Relaxed structures from a DFT study of HfCl4 adsorbed on dried amorphous SiO2, with strained, exposed Si and 1.4 free OH per nm²

They can include metastable forms and reference structures, such as a clean host or a free molecule. Learned potentials proposed many of the starting structures, and made any amorphous part.

A slab (Cl4H8HfO58Si29), relaxed in r2SCAN+rVV10 with the first 34 atoms held:
100
Lattice="12.0481 0 0 -0.1842 12.0409 0 0 0 31" pbc="T T F"
H 6.495 8.504 5
H 1.397 2.37 5.221
H 5.891 4.253 5.189
H 11.44 11.547 5.236
O 0.269 11.591 5.618
O 0.771 2.226 5.933
O 8.161 3.645 6.092
H 10.633 4.226 6.212
Si 6.606 3.958 6.436
Si 6.571 8.685 6.449
Si 0.771 0.764 6.654
O 7.192 10.182 6.744
H 2.94 4.14 6.884
Si 9.444 3.98 7.027
O 5.941 2.668 7.147
O 7.549 7.546 7.092
O 5.076 8.57 7.086
O 2.237 0.405 7.21
O 6.488 5.182 7.481
O 9.145 0.083 7.704
O 11.695 0.874 7.784
O 9.067 5.368 7.81
O 3.884 10.753 7.875
O 9.703 2.679 7.951
Si 7.654 6.183 7.968
Si 7.948 10.878 8
Si 3.326 0.06 8.346
Si 10.2 1.178 8.301
Si 4.285 9.267 8.312
O 8.806 9.659 8.647
O 2.967 8.441 8.835
O 6.863 11.426 9.101
O 5.329 9.28 9.562
O 2.308 11.819 9.685
Si 2.975 4.294 8.357
O 3.058 5.886 8.528
Si 5.34 2.508 8.635
O 4.485 1.143 8.652
O 4.334 3.701 9.003
O 1.745 3.638 9.21
O 6.592 2.655 9.649
O 7.392 6.401 9.553
Si 2.86 7.044 9.609
O 10.467 1.074 9.868
O 1.407 6.807 10.292
Si 9.115 9.531 10.276
O 9.177 3.245 10.541
O 4.098 7.128 10.665
O 10.531 10.163 10.729
Si 7.072 11.625 10.681
O 8.117 0.94 10.843
Si 7.74 2.517 10.754
Si 1.372 3.32 10.771
O 9.016 7.998 10.784
Si 10.461 2.291 10.924
O 11.813 3.153 10.884
Si 7.738 7.016 11.005
Si 5.05 8.424 10.958
O 7.957 10.339 11.083
Si 2.032 0.292 11.163
O 2.097 1.932 11.231
O 6.456 7.869 11.529
O 0.314 11.911 11.497
O 5.796 11.928 11.642
O 1.781 4.629 11.68
Si 1.212 6.168 11.775
O 4.325 9.387 12.024
Si 11.345 10.755 12.013
O 8.076 5.902 12.143
O 7.241 2.969 12.196
O 10.207 1.58 12.332
O 2.826 11.63 12.25
O 11.749 6.119 12.372
O 0.232 9.55 12.559
O 1.949 7.305 12.705
Si 3.615 10.44 13.032
O 10.262 11.316 13.147
Si 9.339 0.51 13.235
Si 6.263 0.082 13.277
O 7.697 11.71 13.311
Cl 4.79 5.182 13.355
Si 1.211 8.585 13.431
Si 8.325 5.638 13.727
Si 7.549 2.626 13.754
O 2.476 9.565 13.874
O 4.848 11.197 13.861
O 6.263 1.577 13.988
Si 11.427 6.359 13.971
O 9.799 6.2 14.109
O 8.828 1.728 14.254
O 7.891 4.158 14.269
O 0.096 7.8 14.384
O 7.265 6.598 14.6
H 7.502 7.527 14.718
O -0.016 5.187 14.897
H 0.849 5.332 15.296
Hf 5.13 6.286 15.382
Cl 5.456 8.608 15.648
Cl 2.878 6.361 16.067
Cl 5.98 4.912 17.034

A slab (Cl4H8HfO58Si29), relaxed in r2SCAN+rVV10 with the first 34 atoms held:
100
Lattice="12.0481 0 0 -0.1842 12.0409 0 0 0 31" pbc="T T F"
H 6.495 8.504 5
H 1.397 2.37 5.221
H 5.891 4.253 5.189
H 11.44 11.547 5.236
O 0.269 11.591 5.618
O 0.771 2.226 5.933
O 8.161 3.645 6.092
H 10.633 4.226 6.212
Si 6.606 3.958 6.436
Si 6.571 8.685 6.449
Si 0.771 0.764 6.654
O 7.192 10.182 6.744
H 2.94 4.14 6.884
Si 9.444 3.98 7.027
O 5.941 2.668 7.147
O 7.549 7.546 7.092
O 5.076 8.57 7.086
O 2.237 0.405 7.21
O 6.488 5.182 7.481
O 9.145 0.083 7.704
O 11.695 0.874 7.784
O 9.067 5.368 7.81
O 3.884 10.753 7.875
O 9.703 2.679 7.951
Si 7.654 6.183 7.968
Si 7.948 10.878 8
Si 3.326 0.06 8.346
Si 10.2 1.178 8.301
Si 4.285 9.267 8.312
O 8.806 9.659 8.647
O 2.967 8.441 8.835
O 6.863 11.426 9.101
O 5.329 9.28 9.562
O 2.308 11.819 9.685
Si 3.147 4.304 8.34
O 3.208 5.894 8.503
O 4.465 1.144 8.641
Si 5.391 2.44 8.627
O 4.505 3.713 9.034
O 1.937 3.596 9.147
O 6.721 2.26 9.543
O 7.325 6.363 9.547
Si 2.862 7.025 9.582
O 10.41 1.186 9.884
O 1.375 6.712 10.15
Si 9.083 9.41 10.249
O 11.81 3.436 10.431
O 9.066 3.297 10.522
O 10.55 9.984 10.544
Si 10.523 2.569 10.738
Si 1.384 3.369 10.65
O 4.046 7.126 10.688
O 8.945 7.891 10.732
Si 7.065 11.526 10.731
Si 7.708 2.464 10.766
Si 7.643 6.953 11.037
Si 4.983 8.435 10.975
Si 1.895 0.28 11.101
O 7.989 10.285 11.095
O 8.275 0.854 11.192
O 1.885 1.921 11.196
O 0.182 11.847 11.255
O 6.39 7.876 11.521
O 1.765 4.621 11.621
Si 1.111 6.138 11.659
O 5.83 11.843 11.71
Si 11.257 10.691 11.81
O 6.914 2.922 12.041
O 4.175 9.41 11.979
O 7.928 5.812 12.145
O 11.64 6.018 12.214
O 2.563 11.57 12.23
O 10.544 2.026 12.253
Si 9.496 0.847 12.591
O 1.781 7.324 12.551
O 0.048 9.568 12.576
O 10.059 11.491 12.633
Si 3.333 10.364 13.004
Si 0.993 8.506 13.379
Si 5.783 11.931 13.421
Si 7.268 2.504 13.59
O 8.564 1.483 13.71
Si 8.161 5.506 13.759
Si 11.312 6.171 13.841
O 2.255 9.462 13.848
O 6.032 1.476 13.9
Cl 8.987 8.82 13.887
O 7.069 11.124 13.891
O 4.421 11.187 13.887
O 9.748 5.786 14.034
O 7.74 3.937 14.154
O -0.073 7.633 14.266
O 0.143 5.101 14.679
O 7.17 6.333 14.697
H 11.773 4.294 14.981
H 7.398 7.227 14.985
Hf 8.1 10.512 15.474
Cl 10.295 11.32 15.833
Cl 7.284 0.214 16.756
Cl 7.202 8.793 16.8

A slab (Cl4H8HfO58Si29), relaxed in r2SCAN+rVV10 with the first 34 atoms held:
100
Lattice="12.0481 0 0 -0.1842 12.0409 0 0 0 31" pbc="T T F"
H 6.495 8.504 5
H 1.397 2.37 5.221
H 5.891 4.253 5.189
H 11.44 11.547 5.236
O 0.269 11.591 5.618
O 0.771 2.226 5.933
O 8.161 3.645 6.092
H 10.633 4.226 6.212
Si 6.606 3.958 6.436
Si 6.571 8.685 6.449
Si 0.771 0.764 6.654
O 7.192 10.182 6.744
H 2.94 4.14 6.884
Si 9.444 3.98 7.027
O 5.941 2.668 7.147
O 7.549 7.546 7.092
O 5.076 8.57 7.086
O 2.237 0.405 7.21
O 6.488 5.182 7.481
O 9.145 0.083 7.704
O 11.695 0.874 7.784
O 9.067 5.368 7.81
O 3.884 10.753 7.875
O 9.703 2.679 7.951
Si 7.654 6.183 7.968
Si 7.948 10.878 8
Si 3.326 0.06 8.346
Si 10.2 1.178 8.301
Si 4.285 9.267 8.312
O 8.806 9.659 8.647
O 2.967 8.441 8.835
O 6.863 11.426 9.101
O 5.329 9.28 9.562
O 2.308 11.819 9.685
Si 2.977 4.295 8.356
O 3.074 5.887 8.521
Si 5.341 2.507 8.636
O 4.486 1.142 8.652
O 4.331 3.696 9.005
O 1.742 3.651 9.213
O 7.391 6.404 9.552
Si 2.863 7.041 9.602
O 6.586 2.655 9.658
O 10.471 1.072 9.869
O 1.402 6.801 10.265
Si 9.112 9.528 10.277
O 9.175 3.244 10.527
O 4.095 7.127 10.666
O 10.526 10.167 10.73
Si 7.072 11.623 10.68
O 8.122 0.934 10.834
Si 7.743 2.512 10.754
Si 1.365 3.325 10.769
O 9.015 7.997 10.783
Si 10.454 2.292 10.921
O 11.808 3.151 10.887
Si 7.74 7.008 11.011
Si 5.051 8.421 10.956
O 7.953 10.336 11.085
Si 2.033 0.298 11.163
O 2.098 1.939 11.227
O 6.455 7.87 11.528
O 0.316 11.918 11.498
O 5.796 11.932 11.642
O 1.751 4.636 11.686
Si 1.185 6.181 11.75
O 4.32 9.391 12.014
Si 11.344 10.76 12.01
O 8.073 5.899 12.144
O 7.265 2.946 12.206
O 10.196 1.596 12.337
O 11.715 6.152 12.325
O 2.829 11.64 12.254
O 0.233 9.559 12.558
O 1.936 7.306 12.68
Cl 4.753 4.768 12.973
Si 3.613 10.439 13.025
O 10.266 11.327 13.147
Si 9.338 0.513 13.239
Si 6.264 0.083 13.276
O 7.697 11.713 13.308
Si 1.206 8.58 13.421
Si 7.564 2.637 13.771
Si 8.261 5.687 13.761
Si 11.396 6.371 13.93
O 2.477 9.559 13.868
O 4.86 11.174 13.863
O 6.264 1.577 13.991
O 9.789 6.182 14.107
O 8.834 1.718 14.278
O 7.914 4.157 14.274
H 7.166 7.525 14.432
O 0.088 7.791 14.366
O 7.206 6.582 14.604
O 0.111 5.253 14.825
Cl 2.289 2.73 14.918
H 11.787 4.369 14.869
Hf 3.88 4.405 15.07
Cl 3.07 6.385 15.913
Cl 5.51 3.674 16.524

A slab (Cl4H8HfO58Si29), relaxed in r2SCAN+rVV10 with the first 34 atoms held:
100
Lattice="12.0481 0 0 -0.1842 12.0409 0 0 0 31" pbc="T T F"
H 6.495 8.504 5
H 1.397 2.37 5.221
H 5.891 4.253 5.189
H 11.44 11.547 5.236
O 0.269 11.591 5.618
O 0.771 2.226 5.933
O 8.161 3.645 6.092
H 10.633 4.226 6.212
Si 6.606 3.958 6.436
Si 6.571 8.685 6.449
Si 0.771 0.764 6.654
O 7.192 10.182 6.744
H 2.94 4.14 6.884
Si 9.444 3.98 7.027
O 5.941 2.668 7.147
O 7.549 7.546 7.092
O 5.076 8.57 7.086
O 2.237 0.405 7.21
O 6.488 5.182 7.481
O 9.145 0.083 7.704
O 11.695 0.874 7.784
O 9.067 5.368 7.81
O 3.884 10.753 7.875
O 9.703 2.679 7.951
Si 7.654 6.183 7.968
Si 7.948 10.878 8
Si 3.326 0.06 8.346
Si 10.2 1.178 8.301
Si 4.285 9.267 8.312
O 8.806 9.659 8.647
O 2.967 8.441 8.835
O 6.863 11.426 9.101
O 5.329 9.28 9.562
O 2.308 11.819 9.685
Si 3.096 4.313 8.326
O 3.168 5.904 8.491
Si 5.372 2.485 8.628
O 4.471 1.151 8.662
O 4.439 3.728 9.016
O 1.878 3.611 9.121
O 6.689 2.546 9.545
O 7.343 6.398 9.543
Si 2.867 7.03 9.58
O 10.439 1.151 9.894
O 1.385 6.739 10.172
Si 9.083 9.456 10.26
O 11.797 3.387 10.446
Si 1.36 3.353 10.63
O 10.534 10.046 10.606
O 9.124 3.252 10.682
O 4.058 7.13 10.684
Si 7.105 11.576 10.719
Si 7.716 2.442 10.755
Si 10.547 2.465 10.835
O 8.962 7.936 10.79
O 8.139 0.89 10.912
Si 7.664 6.975 11.021
Si 5 8.437 10.97
Si 1.935 0.294 11.103
O 7.991 10.3 11.12
O 1.929 1.929 11.188
O 0.238 11.843 11.288
O 6.403 7.871 11.535
O 1.774 4.602 11.606
Si 1.147 6.118 11.657
O 5.899 11.748 11.809
Si 11.31 10.703 11.855
O 4.208 9.401 12.005
O 6.951 2.873 12.087
O 7.969 5.813 12.112
O 11.671 6.021 12.211
O 2.621 11.589 12.233
O 10.838 2.026 12.363
O 0.099 9.5 12.527
O 1.84 7.267 12.59
O 10.271 11.476 12.87
Si 3.368 10.375 13.006
Si 10.249 0.955 13.41
Si 1.051 8.48 13.361
Si 5.835 11.885 13.457
Si 7.45 2.427 13.562
O 8.726 1.415 13.684
Si 8.231 5.469 13.689
Si 11.366 6.17 13.828
O 2.286 9.463 13.848
O 4.435 11.199 13.93
O 6.233 1.392 14.002
O 9.78 5.875 14.023
O 7.904 3.897 14.149
O 7.001 10.969 14.125
O -0.028 7.627 14.275
O 7.231 6.446 14.501
H 11.895 4.181 14.728
O 0.16 5.088 14.691
Cl 11.283 1.147 15.149
H 7.056 6.311 15.433
Cl 9.598 9.148 15.479
Hf 7.557 10.186 15.769
Cl 5.925 8.743 16.573
Cl 7.793 11.951 17.242
